Relaxed surfaces of Ba12Pd5Cu (C2/m)

Miller indices refer to the conventional cell with roughly a = 8.0 Å, b = 14.2 Å, c = 15.2 Å, beta = 90.0°. A slab's termination, or an adsorbate's site, needn't be the most stable one. Unless it was free, the lattice is the bulk crystal's, which may come from another functional.

A (001) slab with Ba6Pd3 beyond the crystal's formula (Ba18CuPd8), relaxed in r2SCAN+rVV10:
27
Lattice="7.924 0 0 3.962 6.8628 0 0 0 34.2505" pbc="T T F"
Ba 5.3 0 7.988
Ba 1.337 2.287 7.989
Ba 5.299 4.576 7.989
Pd 2.655 0 9.652
Pd 6.622 2.284 9.652
Pd 2.66 4.579 9.652
Ba 0.016 0 11.39
Ba 3.979 2.287 11.37
Ba 7.941 4.576 11.37
Ba 5.251 0 15.393
Ba 1.363 2.331 15.392
Ba 5.325 4.532 15.392
Cu 0.018 0 17.125
Pd 3.98 2.288 17.125
Pd 7.942 4.575 17.125
Ba 2.709 0 18.857
Ba 6.597 2.331 18.858
Ba 2.635 4.532 18.858
Ba 0.02 0 22.861
Ba 3.981 2.287 22.881
Ba 7.943 4.576 22.881
Pd 5.305 0 24.598
Pd 1.338 2.284 24.598
Pd 5.3 4.579 24.598
Ba 2.66 0 26.262
Ba 6.623 2.287 26.262
Ba 2.661 4.576 26.262

A (001) slab with Ba12Pd4 beyond the crystal's formula (Ba36Cu2Pd14), relaxed in r2SCAN+rVV10:
52
Lattice="7.9243 0 0 0.0008 13.7249 0 0 0 34.2505" pbc="T T F"
Ba 6.65 2.197 7.934
Ba 2.554 4.564 7.932
Ba 6.643 6.911 7.956
Ba 2.655 9.132 7.964
Ba 6.626 11.417 7.969
Ba 2.656 13.709 7.951
Pd 5.297 0.016 9.625
Pd 1.328 2.298 9.629
Pd 1.333 6.819 9.644
Pd 5.291 9.099 9.639
Pd 1.338 11.426 9.628
Ba 3.977 11.427 11.344
Ba 3.93 2.203 11.392
Ba 0.096 4.558 11.42
Ba 3.926 6.928 11.438
Ba 0.014 9.139 11.36
Ba 0.014 13.71 11.369
Ba 6.595 2.319 15.368
Ba 2.653 4.522 15.381
Ba 6.668 6.848 15.385
Ba 2.614 9.183 15.409
Ba 6.577 11.376 15.401
Ba 2.691 13.701 15.398
Pd 3.981 2.27 17.108
Pd 0.021 4.558 17.105
Cu 3.972 6.847 17.125
Pd 7.922 9.135 17.145
Pd 3.963 11.424 17.143
Cu 0.01 13.709 17.125
Ba 1.366 2.318 18.849
Ba 5.329 4.511 18.842
Ba 1.275 6.846 18.866
Ba 5.291 9.172 18.869
Ba 1.348 11.375 18.882
Ba 5.253 13.717 18.853
Ba 4.018 6.765 22.812
Ba 7.847 9.136 22.831
Ba 3.966 2.266 22.907
Ba 0.005 4.554 22.891
Ba 4.013 11.491 22.858
Ba 0.006 13.709 22.882
Pd 6.605 2.268 24.623
Pd 2.653 4.595 24.611
Pd 6.61 6.875 24.607
Pd 6.616 11.395 24.621
Pd 2.646 13.678 24.625
Ba 1.317 2.276 26.281
Ba 5.288 4.562 26.286
Ba 1.3 6.783 26.294
Ba 5.389 9.13 26.318
Ba 1.293 11.496 26.317
Ba 5.288 13.71 26.3

A (001) slab with Ba6CuPd2 beyond the crystal's formula (Ba18Cu2Pd7), relaxed in r2SCAN+rVV10:
27
Lattice="7.924 0 0 3.962 6.8628 0 0 0 34.2596" pbc="T T F"
Ba 2.595 0 7.919
Ba 6.643 2.338 7.919
Ba 2.681 4.525 7.919
Cu 5.294 0 9.592
Pd 1.332 2.288 9.619
Pd 5.294 4.575 9.619
Ba 0.044 0 11.348
Ba 3.957 2.316 11.349
Ba 7.919 4.547 11.349
Ba 5.295 0 15.404
Ba 1.333 2.288 15.415
Ba 5.295 4.575 15.415
Pd 2.653 0 17.13
Pd 6.615 2.283 17.13
Pd 2.653 4.58 17.13
Ba 3.974 2.288 18.845
Ba 7.936 4.575 18.845
Ba 0.012 0 18.856
Ba 5.263 0 22.911
Ba 1.35 2.316 22.911
Ba 5.312 4.547 22.911
Pd 3.975 2.288 24.641
Pd 7.937 4.575 24.641
Cu 0.013 0 24.667
Ba 2.712 0 26.341
Ba 6.587 2.338 26.341
Ba 2.625 4.525 26.341

A (001) slab with Ba6Pd beyond the crystal's formula (Ba30Cu2Pd11), relaxed in r2SCAN+rVV10:
43
Lattice="7.924 0 0 3.962 6.8628 0 0 0 49.2365" pbc="T T F"
Ba 5.397 0 7.927
Ba 9.227 2.359 7.933
Ba 5.265 4.504 7.933
Pd 6.628 2.284 9.637
Pd 2.666 4.579 9.637
Ba 7.851 0 11.436
Ba 4.024 2.361 11.403
Ba 7.986 4.502 11.403
Ba 5.236 0 15.395
Ba 1.37 2.323 15.396
Ba 5.332 4.54 15.396
Cu 0.017 0 17.127
Pd 3.981 2.289 17.134
Pd 7.943 4.574 17.134
Ba 2.708 0 18.87
Ba 6.6 2.326 18.864
Ba 2.638 4.536 18.864
Ba 0.025 0 22.887
Ba 3.985 2.287 22.907
Ba 7.947 4.576 22.907
Pd 5.307 0 24.618
Pd 1.345 2.28 24.618
Pd 5.307 4.582 24.618
Ba 2.665 0 26.35
Ba 6.628 2.287 26.329
Ba 2.666 4.576 26.329
Ba 7.905 0 30.367
Ba 4.013 2.326 30.372
Ba 7.975 4.536 30.372
Cu 2.672 0 32.109
Pd 6.633 2.289 32.102
Pd 2.671 4.574 32.102
Ba 5.378 0 33.842
Ba 9.244 2.323 33.84
Ba 5.282 4.54 33.84
Ba 2.763 0 37.801
Ba 6.589 2.361 37.833
Ba 2.627 4.502 37.833
Pd 3.985 2.284 39.6
Pd 7.947 4.579 39.6
Ba 5.216 0 41.309
Ba 1.387 2.359 41.304
Ba 5.348 4.504 41.304

A (001) slab with Ba12Cu2Pd2 beyond the crystal's formula (Ba36Cu4Pd12), relaxed in r2SCAN+rVV10:
52
Lattice="7.9243 0 0 0.0008 13.7249 0 0 0 34.2596" pbc="T T F"
Ba 1.378 2.28 7.916
Ba 5.265 4.607 7.928
Ba 1.308 6.813 7.916
Ba 5.319 9.081 7.894
Ba 1.396 11.473 7.87
Ba 5.236 13.721 7.898
Cu 6.615 2.237 9.608
Pd 2.647 4.566 9.614
Pd 6.615 6.887 9.617
Cu 2.654 9.179 9.599
Pd 2.653 13.683 9.614
Ba 0.023 4.59 11.342
Ba 3.979 6.833 11.347
Ba 0.065 0.005 11.39
Ba 3.936 2.275 11.35
Ba 0.012 9.085 11.391
Ba 3.911 11.456 11.415
Ba 6.614 2.277 15.401
Ba 2.632 4.565 15.416
Ba 6.614 6.85 15.414
Ba 2.645 9.139 15.414
Ba 6.625 11.427 15.4
Ba 2.644 13.716 15.426
Pd 1.314 2.278 17.142
Pd 5.286 4.564 17.116
Pd 1.322 6.853 17.142
Pd 5.294 9.139 17.118
Pd 1.331 11.427 17.144
Pd 5.303 13.714 17.117
Ba 3.973 2.276 18.833
Ba 3.972 6.852 18.846
Ba 0.002 9.141 18.846
Ba 3.985 11.426 18.844
Ba 7.916 4.565 18.86
Ba 0.002 13.714 18.859
Ba 2.705 4.536 22.845
Ba 6.55 2.261 22.87
Ba 6.604 6.906 22.869
Ba 2.637 9.159 22.913
Ba 6.593 11.402 22.917
Ba 2.68 13.716 22.91
Pd 3.964 2.309 24.646
Pd 0.001 9.105 24.643
Pd 3.969 11.426 24.646
Cu 0.001 0.03 24.652
Cu 3.963 6.813 24.661
Ba 5.309 9.179 26.343
Ba 1.351 11.384 26.332
Ba 5.238 13.712 26.344
Ba 1.38 2.27 26.361
Ba 5.22 4.519 26.39
Ba 1.297 6.911 26.366

A (001) slab with Ba18Pd7 beyond the crystal's formula (Ba30CuPd12), relaxed in r2SCAN+rVV10:
43
Lattice="7.924 0 0 3.962 6.8628 0 0 0 49.2456" pbc="T T F"
Ba 2.579 0 7.956
Ba 6.658 2.356 7.956
Ba 2.696 4.507 7.956
Pd 1.337 2.288 9.661
Pd 5.299 4.575 9.661
Ba 0.095 0 11.431
Ba 3.938 2.357 11.432
Ba 7.9 4.506 11.432
Ba 5.3 0 15.412
Ba 1.337 2.287 15.43
Ba 5.299 4.576 15.43
Pd 2.654 0 17.141
Pd 6.622 2.283 17.142
Pd 2.66 4.58 17.142
Ba 3.979 2.286 18.847
Ba 7.941 4.577 18.847
Ba 0.015 0 18.869
Ba 5.249 0 22.884
Ba 1.363 2.329 22.888
Ba 5.325 4.534 22.888
Cu 0.018 0 24.623
Pd 3.98 2.287 24.623
Pd 7.942 4.576 24.623
Ba 2.711 0 26.362
Ba 6.597 2.329 26.358
Ba 2.635 4.534 26.358
Ba 0.021 0 30.377
Ba 3.981 2.286 30.398
Ba 7.943 4.577 30.398
Pd 5.306 0 32.104
Pd 1.338 2.283 32.104
Pd 5.3 4.58 32.104
Ba 2.66 0 33.834
Ba 6.623 2.287 33.815
Ba 2.661 4.576 33.815
Ba 7.865 0 37.814
Ba 4.022 2.357 37.813
Ba 7.984 4.506 37.813
Pd 6.623 2.288 39.585
Pd 2.661 4.575 39.585
Ba 5.381 0 41.29
Ba 9.226 2.356 41.29
Ba 5.264 4.507 41.29

A (001) slab with Ba6Cu beyond the crystal's formula (Ba18Cu2Pd5), relaxed in r2SCAN+rVV10:
25
Lattice="7.924 0 0 3.962 6.8628 0 0 0 34.2596" pbc="T T F"
Ba 2.643 0.063 7.903
Ba 6.675 2.258 7.903
Ba 10.524 4.527 7.902
Pd 1.332 2.283 9.636
Cu 9.255 6.858 9.622
Ba 7.932 0.053 11.409
Ba 3.924 2.252 11.414
Ba 7.987 4.544 11.411
Ba 5.294 0.002 15.413
Ba 1.335 2.288 15.425
Ba 5.293 4.573 15.401
Pd 2.653 0 17.13
Pd 6.612 2.284 17.129
Pd 2.657 4.578 17.13
Ba 7.933 4.575 18.834
Ba 3.975 6.861 18.847
Ba 3.976 2.289 18.859
Ba 9.206 2.319 22.849
Ba 5.345 4.611 22.845
Ba 9.26 6.81 22.851
Cu 0.013 0.005 24.638
Pd 7.937 4.58 24.624
Ba 6.669 2.335 26.358
Ba 10.518 4.604 26.357
Ba 6.626 6.8 26.357

A (001) slab with Ba36Pd12 beyond the crystal's formula (Ba60Cu2Pd22), relaxed in r2SCAN+rVV10:
84
Lattice="7.9243 0 0 0.0008 13.7249 0 0 0 49.2456" pbc="T T F"
Ba 1.294 6.782 7.944
Ba 5.332 9.094 7.943
Ba 1.376 11.459 7.943
Ba 1.405 2.259 7.955
Ba 5.245 4.64 7.955
Ba 5.24 13.698 7.956
Pd 2.643 4.551 9.657
Pd 6.61 6.912 9.658
Pd 2.658 13.646 9.668
Ba 3.893 2.265 11.428
Ba 0.035 4.636 11.413
Ba 3.994 6.785 11.428
Ba 7.909 9.094 11.474
Ba 3.958 11.463 11.496
Ba 0.082 13.702 11.475
Ba 6.614 2.273 15.408
Ba 2.641 4.561 15.417
Ba 6.613 6.849 15.422
Ba 2.65 9.133 15.418
Ba 6.625 11.424 15.429
Ba 2.651 13.71 15.43
Pd 1.323 2.27 17.142
Pd 5.286 4.564 17.13
Pd 1.33 6.846 17.144
Pd 5.295 9.131 17.139
Pd 5.302 13.713 17.139
Pd 1.333 11.427 17.151
Ba 3.971 2.276 18.841
Ba 0.002 4.559 18.844
Ba 0.012 9.134 18.849
Ba 3.979 11.422 18.845
Ba 3.971 6.847 18.862
Ba 0.01 13.714 18.871
Ba 6.588 2.316 22.885
Ba 2.627 4.517 22.887
Ba 6.661 6.846 22.888
Ba 2.627 9.178 22.884
Ba 6.59 11.379 22.886
Ba 2.701 13.71 22.888
Pd 3.971 2.273 24.624
Pd 0.009 4.559 24.624
Cu 3.972 6.847 24.623
Pd 0.01 9.134 24.622
Pd 3.972 11.421 24.622
Cu 0.01 13.709 24.623
Ba 1.353 2.315 26.36
Ba 5.317 4.516 26.362
Ba 1.282 6.848 26.358
Ba 5.316 9.177 26.359
Ba 1.355 11.377 26.36
Ba 5.243 13.709 26.357
Ba 3.964 2.272 30.4
Ba 0.007 4.56 30.397
Ba 3.972 6.847 30.383
Ba 0.017 9.135 30.401
Ba 3.972 11.418 30.404
Ba 0.01 13.705 30.375
Pd 6.61 2.267 32.095
Pd 2.648 4.563 32.106
Pd 6.613 6.847 32.102
Pd 2.657 9.13 32.115
Pd 6.62 11.424 32.104
Pd 2.642 13.706 32.106
Ba 1.318 2.27 33.817
Ba 5.293 4.561 33.828
Ba 1.33 6.845 33.823
Ba 5.303 9.133 33.828
Ba 1.329 11.421 33.838
Ba 5.293 13.709 33.815
Ba 3.985 2.231 37.749
Ba 0.034 4.599 37.772
Ba 3.949 6.908 37.817
Ba 7.908 9.058 37.832
Ba 4.05 11.429 37.817
Ba 7.862 13.717 37.771
Pd 5.285 0.048 39.578
Pd 1.333 6.782 39.588
Pd 5.3 9.143 39.588
Ba 6.567 2.235 41.302
Ba 2.612 4.6 41.302
Ba 6.65 6.911 41.302
Ba 2.698 9.054 41.291
Ba 6.538 11.435 41.291
Ba 2.704 13.72 41.289

A (001) slab with Ba18CuPd4 beyond the crystal's formula (Ba30Cu2Pd9), relaxed in r2SCAN+rVV10:
41
Lattice="7.924 0 0 3.962 6.8628 0 0 0 49.2365" pbc="T T F"
Ba 1.382 2.353 7.929
Ba 5.251 4.598 7.933
Ba 9.313 6.827 7.933
Pd 2.672 4.589 9.655
Ba 3.954 2.344 11.456
Ba 8.009 4.577 11.456
Ba 3.952 6.807 11.506
Ba 5.245 0.005 15.395
Ba 1.367 2.329 15.395
Ba 5.339 4.526 15.395
Cu 0.022 0 17.131
Pd 3.984 2.289 17.141
Pd 7.948 4.575 17.14
Ba 2.708 0.001 18.868
Ba 6.604 2.327 18.869
Ba 2.643 4.539 18.864
Ba 0.024 0 22.887
Ba 3.985 2.287 22.906
Ba 7.948 4.576 22.906
Pd 5.307 0 24.618
Pd 1.345 2.281 24.618
Pd 5.307 4.581 24.618
Ba 2.665 0 26.349
Ba 6.628 2.287 26.331
Ba 2.666 4.576 26.331
Ba 4.009 2.324 30.373
Ba 7.971 4.536 30.368
Ba 11.867 6.862 30.368
Cu 2.667 0 32.106
Pd 6.628 2.288 32.096
Pd 2.667 4.574 32.096
Ba 9.236 2.337 33.842
Ba 5.284 4.534 33.841
Ba 9.33 6.858 33.841
Ba 2.699 0.056 37.731
Ba 6.566 2.286 37.781
Ba 2.697 4.519 37.78
Pd 3.98 2.274 39.582
Ba 5.263 0.036 41.303
Ba 1.4 2.265 41.303
Ba 5.27 4.509 41.307
